Relaxed structures from a DFT study of these cases:
- tetrakis(tert-butoxo)hafnium adsorbed on a full inhibitor layer of acetylacetone (enol) (bound by Hacac + NH2* → C5H7O2* + NH3; 3.4 per nm²) on amorphous Si3N4 with 4.3 NH2 and 4.3 NH per nm²
- the reaction [C5H7O2]* + Hf(OtBu)4 → OtBu* + [C5H7O2]Hf(OtBu)3 (Hf(OtBu)4 = tetrakis(tert-butoxo)hafnium) at a full inhibitor layer of acetylacetone (enol) (bound by Hacac + NH2* → C5H7O2* + NH3; 3.4 per nm²) on amorphous Si3N4 with 4.3 NH2 and 4.3 NH per nm²
- the reaction N-H* + Hf(OtBu)4 → N-Hf(OtBu)3* + tBuOH (Hf(OtBu)4 = tetrakis(tert-butoxo)hafnium) at a full inhibitor layer of acetylacetone (enol) (bound by Hacac + NH2* → C5H7O2* + NH3; 3.4 per nm²) on amorphous Si3N4 with 4.3 NH2 and 4.3 NH per nm²
- tetrakis(tert-butoxo)hafnium adsorbed on a full inhibitor layer of acetylacetone (enol) (bound by Hacac + NH2* → C5H7O2* + NH3; 3.4 per nm²), less one molecule per cell, on amorphous Si3N4 with 4.3 NH2 and 4.3 NH per nm²
- the reaction N-H* + Hf(OtBu)4 → N-Hf(OtBu)3* + tBuOH (Hf(OtBu)4 = tetrakis(tert-butoxo)hafnium) at a full inhibitor layer of acetylacetone (enol) (bound by Hacac + NH2* → C5H7O2* + NH3; 3.4 per nm²), less one molecule per cell, on amorphous Si3N4 with 4.3 NH2 and 4.3 NH per nm²
- the reaction [C5H7O2]* + Hf(OtBu)4 → OtBu* + [C5H7O2]Hf(OtBu)3 (Hf(OtBu)4 = tetrakis(tert-butoxo)hafnium) at a full inhibitor layer of acetylacetone (enol) (bound by Hacac + NH2* → C5H7O2* + NH3; 3.4 per nm²), less one molecule per cell, on amorphous Si3N4 with 4.3 NH2 and 4.3 NH per nm²

They can include metastable forms and reference structures, such as a clean host or a free molecule. Learned potentials proposed many of the starting structures, and made any amorphous part.

A slab (C36H84HfN42O12Si31), relaxed in r2SCAN+rVV10 with the first 39 atoms held:
206
Lattice="10.7284 0 0 0.5929 10.8538 0 0 0 32.5" pbc="T T F"
H 2.188 4.547 6
H 5.754 2.33 6.18
H 10.494 4.261 6.169
H 3.997 7.335 6.398
H 6.981 8.052 6.418
H 3.483 2.948 6.589
H 6.258 10.457 6.727
H 5.228 4.859 6.786
Si 1.007 4.577 6.898
H 1.956 8.568 7.009
H 10.335 1.802 7.179
N 3.734 6.919 7.282
Si 5.192 1.868 7.478
N 3.711 2.662 7.536
N 8.811 6.255 7.483
H 2.967 10.382 7.474
N 5.474 0.144 7.553
H 8.732 0.884 7.606
H 11.187 8.916 7.608
N 0.959 6.191 7.706
Si 7.428 7.49 7.714
N 8.138 0.096 7.828
Si 4.791 5.75 7.882
Si 2.231 7.385 7.867
N 10.335 8.554 8.019
N 1.193 3.546 8.275
Si 10.277 6.88 8.401
N 3.258 10.443 8.433
Si 10.619 2.415 8.501
N 6.178 6.616 8.522
Si 6.697 0.455 8.707
N 6.376 2.136 8.839
Si 2.889 3.427 8.774
Si 9.291 9.658 8.783
Si 8.696 4.95 8.914
N 7.897 8.588 8.904
N 9.094 3.269 8.985
N 3.942 4.813 9.137
N 2.371 7.853 9.543
Si 2.264 0.799 9.61
N 0.543 1.133 9.553
Si 3.489 9.263 9.636
Si 7.496 3.026 9.838
N 9.793 5.967 9.788
N 7.276 4.738 9.897
N 3.071 2.272 10.002
N 4.988 8.638 10.016
Si 6.647 8.919 10.044
Si 6.428 6.2 10.215
N 7.116 10.531 10.348
N 9.661 10.509 10.319
Si 3.931 5.101 10.824
N 3.43 10.572 10.8
Si 10.545 0.251 10.897
Si 1.964 7.078 11.109
N 7.058 7.583 11.086
N 5.017 6.293 11.244
N 2.313 5.345 11.322
N 7.777 2.436 11.451
Si 10.024 5.757 11.452
Si 8.44 10.345 11.518
Si 3.668 2.454 11.615
N 4.658 3.796 11.598
Si 4.704 7.954 11.633
N 0.979 9.68 11.644
N 11.105 7.058 11.74
N 10.512 4.111 11.78
N 3.04 7.992 12.137
N 4.756 1.273 12.2
Si 4.395 10.706 12.247
N 10.51 1.359 12.252
Si 9.438 2.761 12.283
Si 1.417 4.228 12.336
Si 10.652 8.566 12.442
N 8.966 8.864 12.382
Si 6.456 1.73 12.529
H 5.082 4.065 12.475
N 8.731 6.038 12.546
Si 7.925 7.518 12.525
N 2.228 2.709 12.588
N 5.306 9.292 12.579
N 7.42 0.395 12.92
Si 2.162 9.342 12.881
Si 1.288 1.371 13.202
H 8.533 5.294 13.21
N 2.961 10.83 13.305
H 5.346 9.098 13.578
O 6.207 2.847 13.741
H 7.752 10.667 13.707
H 3.696 5.893 13.774
N 9.054 3.204 13.874
O 1.177 4.854 13.889
O 6.948 7.58 13.889
N 0.881 8.764 13.893
H 3.745 4.174 14.237
H 9.75 3.716 14.414
H 6.259 5.226 14.374
H 8.637 2.505 14.472
C 3.462 5.178 14.567
H 1.008 8.062 14.611
O 0.802 1.624 14.77
H 10.161 10.822 14.782
C 2.009 5.185 14.87
O 4.291 8.055 14.871
C 6.403 3.193 15.008
H 9.204 8.536 15.01
O 5.697 0.282 15.144
H 3.457 1.669 15.132
C 6.647 4.647 15.211
H 9.158 6.787 15.203
C 7.253 7.732 15.184
H 7.724 4.82 15.287
H 4.04 5.441 15.447
C 8.695 7.721 15.53
C 9.34 0.155 15.833
C 1.501 1.227 15.86
H 9.233 1.235 15.947
C 2.841 1.852 16.017
O 10.008 4.86 16.034
C 4.869 8.09 15.959
C 6.05 0.95 16.12
C 6.384 2.352 16.076
H 2.725 2.934 16.134
H 6.196 4.995 16.138
C 1.556 5.513 16.113
C 6.292 7.892 16.136
H 9.008 10.504 16.104
C 10.931 5.428 16.619
H 8.86 7.853 16.596
C 0.999 0.34 16.746
C 11.042 10.498 16.709
H 2.309 5.863 16.806
H 3.361 1.454 16.887
H 6.592 2.82 17.032
H 3.015 8.285 17.025
H 6.663 7.95 17.152
C 4.081 8.423 17.202
H 4.245 9.482 17.429
O 10.861 9.521 17.437
H 6.542 10.122 17.438
C 6.102 0.34 17.501
H 1.637 0.058 17.576
H 4.554 3.971 17.625
H 10.845 7.179 17.851
H 7.054 0.557 17.995
H 9.054 1.941 17.993
C 10.697 6.098 17.951
H 5.324 0.794 18.126
H 4.414 7.856 18.073
H 3.924 5.498 18.274
H 9.687 5.897 18.301
H 10.411 3.001 18.381
C 4.595 4.659 18.472
H 8.747 3.578 18.589
H 5.615 5.044 18.559
C 9.403 2.709 18.684
H 0.691 5.75 18.695
H 2.822 2.565 18.812
H 2.058 4.05 19.393
H 6.288 9.092 19.427
H 9.961 0.156 19.567
C 2.821 3.301 19.617
H 4.212 10.575 19.562
C 4.198 3.942 19.758
H 0.591 1.209 19.987
O 5.14 2.913 19.995
C 9.383 2.172 20.109
C 10.288 0.951 20.239
H 5.486 7.803 20.348
O 8.054 1.775 20.409
C 6.075 8.719 20.43
H 3.351 9.3 20.443
H 2.548 2.794 20.546
C 4.014 10.162 20.554
H 3.503 5.729 20.777
H 10.814 3.599 20.899
C 4.214 4.914 20.934
H 7.025 8.484 20.915
H 9.122 4.117 21.017
H 2.902 0.069 21.142
Hf 6.277 1.848 21.142
C 9.795 3.259 21.097
H 5.212 5.339 21.061
C 5.326 9.778 21.235
O 5.548 0.076 21.311
H 10.265 0.571 21.263
H 3.947 4.393 21.856
H 9.748 2.877 22.119
H 4.448 8.378 22.641
C 5.066 9.279 22.653
O 6.331 2.684 22.865
H 6.011 9.045 23.147
H 4.551 10.047 23.234
H 6.436 5.039 24.021
H 4.793 4.399 24.18
C 6.345 2.896 24.264
H 8.416 3.503 24.265
H 8.171 1.768 24.521
H 4.43 1.938 24.533
C 5.819 4.302 24.537
H 5.814 0.844 24.678
C 7.783 2.761 24.754
C 5.449 1.846 24.914
H 5.835 4.521 25.606
H 7.842 2.912 25.834
H 5.426 1.964 25.999

A slab (C36H84HfN42O12Si31), relaxed in r2SCAN+rVV10 with the first 39 atoms held:
206
Lattice="10.7284 0 0 0.5929 10.8538 0 0 0 32.5" pbc="T T F"
H 2.188 4.547 6
H 5.754 2.33 6.18
H 10.494 4.261 6.169
H 3.997 7.335 6.398
H 6.981 8.052 6.418
H 3.483 2.948 6.589
H 6.258 10.457 6.727
H 5.228 4.859 6.786
Si 1.007 4.577 6.898
H 1.956 8.568 7.009
H 10.335 1.802 7.179
N 3.734 6.919 7.282
Si 5.192 1.868 7.478
N 3.711 2.662 7.536
N 8.811 6.255 7.483
H 2.967 10.382 7.474
N 5.474 0.144 7.553
H 8.732 0.884 7.606
H 11.187 8.916 7.608
N 0.959 6.191 7.706
Si 7.428 7.49 7.714
N 8.138 0.096 7.828
Si 4.791 5.75 7.882
Si 2.231 7.385 7.867
N 10.335 8.554 8.019
N 1.193 3.546 8.275
Si 10.277 6.88 8.401
N 3.258 10.443 8.433
Si 10.619 2.415 8.501
N 6.178 6.616 8.522
Si 6.697 0.455 8.707
N 6.376 2.136 8.839
Si 2.889 3.427 8.774
Si 9.291 9.658 8.783
Si 8.696 4.95 8.914
N 7.897 8.588 8.904
N 9.094 3.269 8.985
N 3.942 4.813 9.137
N 2.371 7.853 9.543
Si 2.265 0.799 9.611
N 0.544 1.133 9.553
Si 3.489 9.264 9.636
Si 7.496 3.026 9.839
N 9.793 5.967 9.788
N 7.276 4.738 9.897
N 3.071 2.273 10.003
N 4.987 8.638 10.018
Si 6.647 8.919 10.044
Si 6.427 6.2 10.215
N 7.115 10.531 10.348
N 9.66 10.511 10.317
Si 3.931 5.1 10.824
N 3.432 10.572 10.8
Si 10.544 0.252 10.895
Si 1.964 7.077 11.109
N 7.057 7.582 11.084
N 5.016 6.292 11.245
N 2.313 5.344 11.321
N 7.776 2.437 11.453
Si 10.023 5.757 11.452
Si 8.44 10.347 11.517
Si 3.668 2.453 11.617
N 4.656 3.796 11.6
Si 4.703 7.954 11.634
N 0.978 9.681 11.64
N 11.105 7.057 11.74
N 10.513 4.112 11.782
N 3.039 7.99 12.14
N 4.756 1.273 12.202
Si 4.396 10.704 12.25
N 10.507 1.359 12.251
Si 9.437 2.762 12.284
Si 1.418 4.228 12.335
Si 10.651 8.567 12.439
N 8.965 8.865 12.379
Si 6.455 1.73 12.533
H 5.083 4.065 12.476
N 8.729 6.037 12.544
Si 7.925 7.518 12.522
N 2.226 2.708 12.59
N 5.301 9.287 12.588
N 7.422 0.396 12.92
Si 2.16 9.343 12.878
Si 1.284 1.369 13.201
H 8.534 5.296 13.212
N 2.959 10.829 13.303
H 5.325 9.091 13.589
O 6.215 2.857 13.741
H 7.749 10.664 13.702
H 3.717 5.882 13.78
N 9.056 3.208 13.876
O 1.187 4.859 13.887
O 6.949 7.58 13.888
N 0.878 8.766 13.89
H 3.754 4.161 14.239
H 9.752 3.722 14.413
H 6.252 5.226 14.429
H 8.638 2.51 14.476
C 3.474 5.166 14.57
H 1.008 8.061 14.605
O 0.792 1.608 14.771
H 10.158 10.842 14.782
C 2.021 5.183 14.868
O 4.296 8.095 14.936
C 6.395 3.178 15.019
H 9.202 8.567 14.99
O 5.669 0.275 15.096
H 3.45 1.63 15.144
C 6.647 4.628 15.249
H 9.191 6.815 15.163
C 7.27 7.726 15.179
H 7.725 4.801 15.318
H 4.05 5.422 15.454
C 8.716 7.736 15.507
C 9.315 0.161 15.829
C 1.489 1.183 15.852
H 9.206 1.24 15.953
C 2.827 1.805 16.025
O 10.011 4.904 16.014
C 4.892 8.014 16.011
C 6.01 0.92 16.09
C 6.358 2.321 16.072
H 2.705 2.886 16.144
C 1.569 5.518 16.109
C 6.323 7.85 16.149
H 8.976 10.512 16.078
H 6.205 4.959 16.188
C 10.94 5.458 16.605
H 8.89 7.858 16.573
C 0.981 0.288 16.728
C 10.996 10.504 16.731
H 2.324 5.862 16.804
H 3.338 1.408 16.899
H 6.558 2.772 17.038
H 3.056 8.26 17.098
H 6.713 7.877 17.159
C 4.114 8.105 17.306
H 6.378 10.093 17.398
C 6.044 0.29 17.458
O 10.766 9.587 17.523
H 2.218 10.845 17.548
H 7.042 0.387 17.897
H 4.513 3.729 17.85
C 10.713 6.129 17.937
H 4.253 7.192 17.895
H 10.909 7.204 17.854
H 4.487 8.93 17.921
H 5.366 0.816 18.137
H 9.176 1.893 18.094
H 10.606 2.931 18.056
H 9.688 5.971 18.268
H 9.027 3.616 18.478
C 9.668 2.737 18.581
H 3.395 4.817 18.699
H 0.676 5.735 18.687
C 3.947 3.876 18.773
H 3.224 3.063 18.865
H 6.501 4.878 18.935
H 8.385 8.903 19.106
H 6.657 8.498 19.232
H 10.378 0.332 19.653
H 1.064 1.385 19.789
C 5.908 5.014 19.844
H 5.427 5.995 19.802
C 7.617 8.469 19.751
H 7.871 7.423 19.944
C 9.902 2.408 20.049
O 5.565 2.652 20.034
C 4.878 3.894 19.981
C 0.069 1.183 20.194
H 0.746 3.863 20.369
O 8.644 2.115 20.633
H 9.842 4.467 20.709
H 6.588 5.01 20.701
O 7.166 10.59 20.743
C 10.501 3.6 20.789
Hf 6.853 1.622 21.077
C 7.505 9.249 21.057
H 0.171 0.918 21.249
H 9.621 9.664 21.171
C 4.068 4.064 21.264
H 3.52 5.009 21.26
H 3.35 3.247 21.361
H 5.438 8.729 21.398
H 10.635 3.358 21.846
C 8.838 9.235 21.799
C 6.391 8.675 21.928
H 4.727 4.046 22.133
H 9.13 8.217 22.068
H 6.59 7.63 22.18
H 8.763 9.822 22.719
O 6.615 2.017 22.941
H 6.304 9.248 22.854
H 8.661 3.551 23.608
H 9.075 1.856 23.898
H 6.341 4.388 24.085
C 7.001 2.338 24.266
C 8.483 2.697 24.266
H 5.099 3.274 24.68
C 6.16 3.524 24.728
H 7.329 0.27 24.793
H 5.681 0.846 25.095
C 6.736 1.118 25.142
H 8.825 2.953 25.271
H 6.407 3.8 25.755
H 6.999 1.32 26.182

A slab (C20H48N42O8Si31), relaxed in r2SCAN+rVV10 with the first 39 atoms held:
149
Lattice="10.7284 0 0 0.5929 10.8538 0 0 0 27.5" pbc="T T F"
H 2.188 4.547 6
H 5.754 2.33 6.18
H 10.494 4.261 6.169
H 3.997 7.335 6.398
H 6.981 8.052 6.417
H 3.483 2.948 6.589
H 6.258 10.457 6.727
H 5.228 4.859 6.786
Si 1.007 4.577 6.898
H 1.956 8.568 7.009
H 10.335 1.802 7.178
N 3.734 6.919 7.282
Si 5.192 1.868 7.478
N 3.711 2.662 7.536
N 8.811 6.255 7.483
H 2.967 10.382 7.474
N 5.474 0.144 7.553
H 8.732 0.884 7.605
H 11.187 8.916 7.608
N 0.959 6.191 7.706
Si 7.428 7.49 7.714
N 8.138 0.096 7.828
Si 4.791 5.75 7.882
Si 2.231 7.385 7.867
N 10.335 8.554 8.019
N 1.193 3.546 8.275
Si 10.277 6.88 8.401
N 3.258 10.443 8.433
Si 10.619 2.415 8.501
N 6.178 6.616 8.522
Si 6.697 0.455 8.707
N 6.376 2.136 8.839
Si 2.889 3.427 8.774
Si 9.291 9.658 8.783
Si 8.696 4.95 8.914
N 7.897 8.588 8.904
N 9.094 3.269 8.985
N 3.942 4.813 9.137
N 2.371 7.853 9.543
Si 2.265 0.798 9.611
N 0.544 1.133 9.551
Si 3.489 9.264 9.634
Si 7.496 3.025 9.838
N 9.794 5.967 9.787
N 7.276 4.738 9.897
N 3.07 2.273 10.003
N 4.988 8.637 10.015
Si 6.647 8.919 10.043
Si 6.428 6.2 10.215
N 7.115 10.531 10.348
N 9.66 10.513 10.315
Si 3.93 5.101 10.824
N 3.431 10.57 10.8
Si 10.546 0.252 10.892
Si 1.963 7.079 11.111
N 7.055 7.584 11.086
N 5.016 6.293 11.245
N 2.312 5.345 11.323
N 7.776 2.435 11.449
Si 10.023 5.755 11.451
Si 8.442 10.346 11.515
Si 3.667 2.454 11.617
N 4.657 3.795 11.597
Si 4.704 7.956 11.631
N 0.981 9.677 11.63
N 11.104 7.056 11.745
N 10.51 4.11 11.782
N 3.04 7.992 12.142
N 4.757 1.271 12.197
N 10.511 1.357 12.249
Si 4.398 10.703 12.249
Si 9.437 2.758 12.284
Si 1.415 4.229 12.339
Si 10.653 8.57 12.438
N 8.969 8.864 12.373
Si 6.456 1.726 12.526
H 5.088 4.064 12.471
N 8.724 6.033 12.538
Si 7.928 7.519 12.522
N 2.228 2.712 12.591
N 5.301 9.284 12.59
N 7.424 0.394 12.918
Si 2.16 9.352 12.873
Si 1.285 1.372 13.203
H 8.533 5.295 13.21
N 2.962 10.834 13.301
H 5.319 9.082 13.592
O 6.212 2.848 13.736
H 7.75 10.66 13.7
H 3.647 6.004 13.776
N 9.052 3.186 13.879
O 1.167 4.856 13.89
O 6.975 7.594 13.902
N 0.877 8.785 13.886
H 3.754 4.277 14.193
H 9.747 3.698 14.42
H 6.233 5.223 14.4
H 8.657 2.47 14.473
C 3.442 5.262 14.552
H 0.994 8.112 14.634
O 0.793 1.618 14.769
H 9.516 0.097 14.869
C 1.993 5.212 14.868
C 6.373 3.181 15.01
O 4.37 8.156 14.986
H 9.276 8.514 15.013
O 5.682 0.266 15.11
H 3.472 1.689 15.144
H 9.234 6.755 15.094
C 6.622 4.632 15.228
C 7.327 7.706 15.189
H 7.7 4.801 15.3
H 4.021 5.517 15.433
C 8.78 7.666 15.491
C 9.343 0.152 15.946
C 1.513 1.227 15.851
C 2.831 1.895 16.006
C 6.015 0.925 16.097
C 6.325 2.333 16.072
H 2.683 2.977 16.069
O 10.012 4.775 16.051
C 1.54 5.506 16.118
C 4.97 8.038 16.054
H 9.214 1.208 16.196
H 6.176 4.973 16.161
C 6.4 7.846 16.175
H 9.041 10.444 16.204
C 10.93 5.343 16.645
H 8.976 7.731 16.558
C 1.051 0.305 16.721
C 11.108 10.434 16.7
H 2.286 5.871 16.812
H 3.339 1.554 16.906
H 6.509 2.801 17.032
H 6.802 7.846 17.181
H 3.152 8.324 17.161
C 4.2 8.099 17.354
O 10.987 9.4 17.354
H 6.65 10.063 17.375
H 1.719 0.016 17.524
C 6.062 0.291 17.469
H 4.284 7.144 17.884
H 5.184 0.605 18.041
H 6.942 0.618 18.026
C 10.708 5.915 18.024
H 10.891 6.994 18.012
H 4.624 8.857 18.018
H 9.691 5.711 18.352
H 0.688 5.48 18.734

A slab (C31H79HfN43O10Si31), relaxed in r2SCAN+rVV10 with the first 39 atoms held:
195
Lattice="10.7284 0 0 0.5929 10.8538 0 0 0 32.5" pbc="T T F"
H 2.188 4.547 6
H 5.754 2.33 6.18
H 10.494 4.261 6.169
H 3.997 7.335 6.398
H 6.981 8.052 6.418
H 3.483 2.948 6.589
H 6.258 10.457 6.727
H 5.228 4.859 6.786
Si 1.007 4.577 6.898
H 1.956 8.568 7.009
H 10.335 1.802 7.179
N 3.734 6.919 7.282
Si 5.192 1.868 7.478
N 3.711 2.662 7.536
N 8.811 6.255 7.483
H 2.967 10.382 7.474
N 5.474 0.144 7.553
H 8.732 0.884 7.606
H 11.187 8.916 7.608
N 0.959 6.191 7.706
Si 7.428 7.49 7.714
N 8.138 0.096 7.828
Si 4.791 5.75 7.882
Si 2.231 7.385 7.867
N 10.335 8.554 8.019
N 1.193 3.546 8.275
Si 10.277 6.88 8.401
N 3.258 10.443 8.433
Si 10.619 2.415 8.501
N 6.178 6.616 8.522
Si 6.697 0.455 8.707
N 6.376 2.136 8.839
Si 2.889 3.427 8.774
Si 9.291 9.658 8.783
Si 8.696 4.95 8.914
N 7.897 8.588 8.904
N 9.094 3.269 8.985
N 3.942 4.813 9.137
N 2.371 7.853 9.543
N 0.549 1.138 9.547
Si 2.267 0.797 9.614
Si 3.49 9.26 9.631
Si 7.499 3.025 9.844
N 9.784 5.975 9.79
N 7.274 4.739 9.892
N 3.066 2.272 10.011
N 4.984 8.626 10.009
Si 6.642 8.922 10.037
Si 6.425 6.196 10.216
N 7.105 10.534 10.336
N 9.65 10.545 10.297
Si 3.936 5.087 10.83
N 3.433 10.562 10.804
Si 10.534 0.268 10.877
Si 1.971 7.072 11.105
N 7.037 7.588 11.096
N 2.315 5.341 11.314
N 5.016 6.284 11.251
Si 10.02 5.764 11.448
N 7.792 2.454 11.46
Si 8.435 10.361 11.497
Si 3.662 2.446 11.633
N 4.642 3.787 11.611
Si 4.721 7.948 11.63
N 0.98 9.685 11.589
N 0.388 7.054 11.743
N 10.504 4.121 11.797
N 3.047 7.993 12.141
N 4.741 1.265 12.24
N 10.497 1.361 12.243
Si 9.428 2.769 12.293
Si 1.418 4.234 12.331
N 8.985 8.875 12.303
Si 4.385 10.704 12.257
Si 10.652 8.581 12.403
H 5.131 3.979 12.484
N 8.703 6.03 12.529
Si 7.956 7.539 12.506
Si 6.464 1.755 12.56
N 2.213 2.711 12.609
N 5.267 9.28 12.601
Si 2.145 9.363 12.832
N 7.395 0.373 12.897
Si 1.266 1.369 13.194
N 2.94 10.835 13.304
H 8.924 5.644 13.444
H 5.759 9.283 13.492
H 7.776 10.643 13.702
N 6.203 2.857 13.844
H 3.654 6.097 13.808
N 9.069 3.115 13.938
O 1.195 4.9 13.858
O 7.171 7.833 13.94
N 0.868 8.8 13.856
H 6.164 5.422 14.071
H 7.064 3.245 14.223
H 9.654 3.815 14.384
H 3.774 4.45 14.425
H 9.02 2.299 14.534
H 5.59 2.516 14.574
H 0.987 8.078 14.556
O 0.686 1.576 14.742
C 3.396 5.45 14.653
C 1.92 5.443 14.819
H 9.611 0.128 14.959
C 6.611 5.77 15.004
C 6.666 7.248 15.021
H 7.624 5.365 15.053
O 6.402 10.192 15.191
O 9.772 5.719 15.281
H 3.306 1.303 15.398
H 3.883 5.835 15.546
H 2.74 2.942 15.738
H 6.048 5.38 15.847
C 9.114 0.071 15.921
C 1.258 1.434 15.942
C 1.312 6.012 15.899
H 8.256 0.754 15.953
C 2.667 1.899 16.06
C 10.612 6.182 16.059
C 6.25 7.999 16.079
H 9.288 9.925 16.057
C 6.251 9.447 16.167
H 8.384 3.178 16.691
H 1.954 6.437 16.66
H 6.092 2.179 16.869
C 0.574 0.949 17.015
H 5.921 7.449 16.953
C 9.985 0.38 17.099
H 3.029 1.818 17.081
H 7.933 4.801 17.234
C 10.17 7.009 17.233
H 9.094 7.165 17.197
H 10.683 7.975 17.248
H 5.432 3.788 17.253
C 6.053 10.058 17.528
H 5.296 10.841 17.458
C 8.212 3.802 17.572
C 5.871 2.881 17.678
H 6.982 10.553 17.833
H 1.076 1.005 17.973
H 9.155 3.878 18.121
O 9.526 0.093 18.225
H 10.43 6.507 18.169
H 5.132 2.421 18.338
H 5.775 9.334 18.291
C 7.142 3.184 18.472
H 1.877 3.388 18.678
H 8.582 8.706 18.949
O 7.631 1.963 18.977
H 6.416 5.085 19.24
H 2.674 2.058 19.547
H 11.079 8.818 19.513
C 6.821 4.143 19.619
C 2.191 3.032 19.663
H 10.73 4.649 19.765
H 8.449 7.208 19.903
C 8.406 8.3 19.947
O 10.798 1.998 19.989
H 2.926 3.731 20.07
Hf 9.006 1.213 20.181
H 7.72 4.357 20.201
H 6.087 3.693 20.29
H 7.404 8.596 20.267
H 10.972 7.365 20.537
C 10.855 8.452 20.516
C 0.978 2.906 20.584
C 0.3 4.267 20.745
C 9.441 8.865 20.919
O 9.359 10.269 20.887
H 0.974 4.991 21.208
H 0.847 8.892 21.209
H 10.136 4.165 21.366
H 1.877 1.385 21.826
O 8.505 2.174 21.793
C 1.403 2.362 21.946
H 5.866 2.109 21.998
C 9.142 8.39 22.339
H 6.53 0.52 22.413
H 2.111 3.033 22.438
H 9.167 7.299 22.399
H 0.525 2.248 22.584
H 8.153 8.732 22.65
H 7.086 4.205 22.725
C 6.407 1.547 22.762
C 7.779 2.176 23.007
H 9.88 8.792 23.035
C 7.632 3.623 23.471
H 8.617 4.073 23.607
H 8.705 0.344 23.663
H 5.806 1.537 23.675
C 8.554 1.358 24.038
H 9.53 1.81 24.222
H 7.092 3.679 24.418
H 8.014 1.306 24.986
